Relaxed surfaces of GdTaB4 (Pbam)

Miller indices refer to the conventional cell with roughly a = 6.1 Å, b = 11.8 Å, c = 3.7 Å. A slab's termination, or an adsorbate's site, needn't be the most stable one. Unless it was free, the lattice is the bulk crystal's, which may come from another functional.

A (211) slab (80 B, 20 Gd and 20 Ta atoms, net moment 140.9 μB), relaxed in r2SCAN:
120
Lattice="9.4863 0 0 2.7313 12.1842 0 0 0 25.7729" pbc="T T F"
B 3.885 5.997 7.913
Ta 6.075 6.589 7.92
B 0.062 0.008 7.973
Ta 2.402 0.41 7.965
Gd 7.22 1.184 8.006
B 4.411 1.551 8.034
B 8.352 6.09 8.013
Gd 10.968 7.238 7.992
B 8.123 7.734 7.962
B 7.388 12.074 8.003
B 3.425 9.204 8.245
B 9.262 3.198 8.341
Gd 2.525 3.529 8.461
Gd 6.279 9.673 8.528
B 4.203 7.747 8.576
Ta 10.909 10.374 8.595
B 0.52 1.654 8.661
Ta 7.211 4.217 8.706
B 8.976 9.045 8.738
B 3.767 10.839 8.682
B 5.27 2.888 8.848
B 4.928 4.77 8.753
B 9.449 4.88 8.774
B 8.614 11.062 8.764
B 5.516 7.442 10.04
B 1.834 1.262 10.062
B 10.653 5.448 10.09
B 5.865 5.659 10.096
Ta 3.491 6.11 10.115
B 4.837 11.566 10.061
B 9.665 11.731 10.137
Ta 9.305 0.004 10.246
B 10.243 8.758 10.237
B 6.56 2.703 10.381
Gd 8.26 6.83 10.443
Gd 4.513 0.758 10.472
B 10.972 7.207 10.8
B 7.308 1.163 10.916
Gd 9.28 3.063 10.906
Gd 3.536 9.195 10.871
Ta 8.253 9.942 10.873
Ta 4.577 3.827 10.95
B 6.874 4.487 11.045
B 10.614 10.393 10.956
B 2.198 4.287 11.053
B 6.241 8.677 11.123
B 5.924 10.571 11.125
B 2.561 2.502 11.166
B 3.124 5.195 12.34
B 2.75 6.984 12.269
B 11.603 11.089 12.349
B 8.578 0.82 12.374
B 7.927 4.978 12.457
Ta 10.235 5.64 12.472
B 7.498 8.336 12.55
B 6.933 11.256 12.479
Ta 9.319 11.717 12.522
B 3.837 2.282 12.631
Gd 1.802 0.307 12.69
Gd 5.532 6.4 12.655
Gd 6.54 2.627 13.118
B 8.235 6.746 13.142
Gd 10.27 8.72 13.083
B 4.573 0.691 13.223
Ta 1.836 3.388 13.301
B 4.144 4.049 13.316
Ta 5.484 9.494 13.251
B 7.87 9.955 13.294
B 8.947 3.833 13.433
B 3.493 8.207 13.399
B 3.2 10.122 13.423
B 9.321 2.044 13.504
B 5.831 0.35 14.65
B 9.511 6.525 14.607
B 8.879 10.64 14.648
B 5.197 4.54 14.728
B 9.873 4.74 14.72
Ta 7.495 5.2 14.823
B 4.189 10.818 14.817
Gd 2.791 5.964 14.867
B 4.764 7.865 14.857
Ta 6.549 11.269 14.899
Gd 11.267 12.016 14.902
B 1.1 1.82 14.973
Gd 3.811 2.197 15.33
Gd 7.558 8.269 15.301
B 5.512 6.324 15.392
B 1.829 0.269 15.536
Ta 2.766 9.024 15.527
B 5.138 9.48 15.635
B 6.555 1.585 15.733
Ta 8.58 2.917 15.658
B 6.207 3.368 15.677
B 1.418 3.579 15.683
B 10.237 7.766 15.71
B 9.965 9.646 15.712
B 6.802 6.14 16.924
B 2.622 4.147 16.999
B 7.144 4.257 17.02
B 6.188 10.149 17.009
B 5.827 12.166 17.034
Ta 4.86 4.81 17.067
B 2.065 7.373 17.112
B 11.036 10.372 17.091
B 7.869 1.28 17.197
Ta 3.894 10.837 17.178
Gd 8.524 11.538 17.245
Gd 9.546 5.498 17.312
B 2.809 5.829 17.432
B 11.378 12.007 17.527
B 7.66 7.476 17.739
B 3.948 1.293 17.811
Gd 1.104 1.789 17.781
B 3.72 2.937 17.76
Gd 4.852 7.843 17.767
Ta 9.669 8.617 17.808
B 2.523 9.019 17.8
B 7.414 9.138 17.77
Ta 5.996 2.438 17.853
B 8.187 3.03 17.86

A (041) slab (80 B, 20 Gd and 20 Ta atoms, net moment 141.6 μB), relaxed in r2SCAN:
120
Lattice="6.1783 0 0 0 18.7146 0 0 0 25.7186" pbc="T T F"
Ta 5.385 1.558 7.922
B 3.824 8.544 7.936
Ta 3.883 10.915 7.922
B 5.443 17.901 7.936
B 0.055 3.717 7.981
B 4.541 3.702 7.966
Gd 5.406 6.443 7.964
B 3.034 13.074 7.981
B 4.726 13.059 7.966
Gd 3.861 15.801 7.964
B 0.802 8.72 8.262
B 2.287 18.077 8.262
Gd 2.304 2.241 8.506
Gd 0.785 11.599 8.506
Ta 2.269 6.915 8.579
B 5.381 9.248 8.594
Ta 0.82 16.272 8.579
B 3.886 18.606 8.594
B 3.333 4.743 8.746
B 1.25 4.788 8.733
B 2.361 9.309 8.691
B 1.839 14.145 8.733
B 5.934 14.1 8.746
B 0.728 18.666 8.691
B 4.401 1.117 9.998
B 4.867 10.474 9.998
B 0.145 1.121 10.052
B 3.823 5.887 10.101
B 2.944 10.478 10.052
B 5.445 15.245 10.101
Ta 3.918 8.303 10.208
Ta 5.35 17.661 10.208
B 0.82 6.008 10.255
B 2.269 15.366 10.255
Gd 5.422 3.704 10.424
Gd 3.845 13.062 10.424
B 5.372 6.499 10.834
B 3.896 15.857 10.834
Ta 2.282 4.223 10.86
B 2.377 6.626 10.942
Gd 0.793 8.807 10.863
Ta 0.807 13.58 10.86
B 0.712 15.983 10.942
Gd 2.296 18.165 10.863
B 1.302 2.046 11.124
B 3.248 2.016 11.084
B 1.787 11.403 11.124
B 6.019 11.373 11.084
B 2.931 7.722 12.327
B 4.906 7.693 12.288
B 0.158 17.079 12.327
B 4.362 17.051 12.288
B 3.792 3.12 12.44
B 5.475 12.477 12.44
Ta 3.904 5.547 12.481
Ta 5.364 14.904 12.481
Gd 5.395 0.958 12.649
B 0.836 3.241 12.56
Gd 3.872 10.315 12.649
B 2.253 12.599 12.56
Gd 0.783 6.013 13.07
Gd 2.306 15.371 13.07
Ta 2.275 1.424 13.237
B 5.342 3.729 13.158
Ta 0.814 10.781 13.237
B 3.926 13.087 13.158
B 2.386 3.851 13.278
B 0.703 13.208 13.278
B 1.816 8.635 13.43
B 6.02 8.606 13.391
B 1.273 17.992 13.43
B 3.247 17.964 13.391
B 4.876 4.925 14.594
B 2.93 4.955 14.634
B 0.159 14.312 14.634
B 4.391 14.282 14.594
B 3.801 0.345 14.777
B 5.466 9.702 14.777
B 0.806 0.472 14.885
Ta 3.897 2.748 14.858
Gd 3.882 7.521 14.856
B 2.283 9.829 14.885
Ta 5.371 12.105 14.858
Gd 5.385 16.878 14.856
Gd 0.756 3.267 15.294
Gd 2.333 12.624 15.294
B 5.358 0.963 15.464
Ta 0.828 8.025 15.511
B 3.91 10.32 15.464
Ta 2.261 17.382 15.511
B 2.355 1.083 15.618
B 0.734 10.441 15.618
B 1.778 5.854 15.721
B 6.033 5.85 15.667
B 1.311 15.211 15.721
B 3.234 15.208 15.667
B 2.845 2.228 16.972
B 4.928 2.183 16.986
B 5.45 7.019 17.028
B 4.339 11.541 16.986
B 0.244 11.585 16.972
B 3.817 16.377 17.028
Ta 3.909 0.056 17.14
B 2.292 7.08 17.124
Ta 5.358 9.413 17.14
B 0.797 16.437 17.124
Gd 3.874 4.729 17.213
Gd 5.393 14.087 17.213
B 3.891 7.609 17.457
B 5.376 16.966 17.457
B 6.123 3.254 17.738
B 3.145 12.612 17.738
Gd 0.772 0.528 17.755
B 1.637 3.269 17.753
Ta 0.793 5.413 17.797
B 0.735 7.784 17.783
Gd 2.317 9.885 17.755
B 1.452 12.626 17.753
Ta 2.296 14.77 17.797
B 2.354 17.142 17.783

A (010) slab (16 B, 4 Gd and 4 Ta atoms, net moment 28.7 μB), relaxed in r2SCAN:
24
Lattice="3.5993 0 0 0 6.1783 0 0 0 25.9778" pbc="T T F"
B 1.8 3.068 7.828
B 1.8 1.378 7.908
Gd 0 5.431 8.208
Ta 0 2.273 8.852
B 1.8 3.824 9.437
B 1.8 0.813 9.668
B 1.8 5.369 10.364
B 1.8 2.379 10.609
Ta 0 3.908 11.019
Gd 0 0.786 11.789
B 1.8 4.893 12.248
B 1.8 2.948 12.323
B 1.8 1.804 13.73
B 1.8 6.037 13.655
Gd 0 3.876 14.188
Ta 0 0.818 14.959
B 1.8 5.469 15.369
B 1.8 2.28 15.613
B 1.8 3.902 16.31
B 1.8 0.735 16.541
Ta 0 5.362 17.126
Gd 0 2.342 17.769
B 1.8 4.467 18.07
B 1.8 6.157 18.149

A (110) slab (32 B, 8 Gd and 8 Ta atoms, net moment 57.8 μB), relaxed in r2SCAN:
48
Lattice="3.5993 0 0 0 13.4585 0 0 0 26.1428" pbc="T T F"
Gd 0 7.62 7.752
B 1.8 5.483 7.911
B 1.8 3.805 8.193
B 1.8 9.492 8.631
Ta 0 4.799 9.018
Gd 0 1.592 9.099
B 1.8 13.007 9.323
B 1.8 11.165 9.385
B 1.8 6.422 9.484
B 1.8 8.151 9.834
B 1.8 3.413 9.945
Ta 0 9.722 9.966
Ta 0 12.301 10.47
B 1.8 5.097 10.739
B 1.8 0.352 10.933
B 1.8 2.12 11.228
B 1.8 10.803 11.238
Ta 0 3.713 11.507
B 1.8 9.019 11.545
Gd 0 6.928 11.552
B 1.8 12.357 12.178
B 1.8 4.958 12.526
Gd 0 0.891 12.958
B 1.8 3.077 12.952
B 1.8 8.268 13.191
Gd 0 10.454 13.184
B 1.8 6.387 13.617
B 1.8 12.446 13.965
B 1.8 2.326 14.598
Gd 0 4.417 14.591
Ta 0 7.632 14.636
B 1.8 0.542 14.905
B 1.8 9.225 14.914
B 1.8 10.993 15.21
B 1.8 6.248 15.404
Ta 0 12.503 15.673
Ta 0 1.623 16.177
B 1.8 7.932 16.197
B 1.8 3.194 16.309
B 1.8 4.923 16.659
B 1.8 0.18 16.757
B 1.8 11.796 16.819
Gd 0 9.753 17.044
Ta 0 6.546 17.125
B 1.8 1.853 17.512
B 1.8 7.54 17.95
B 1.8 5.862 18.232
Gd 0 3.725 18.391
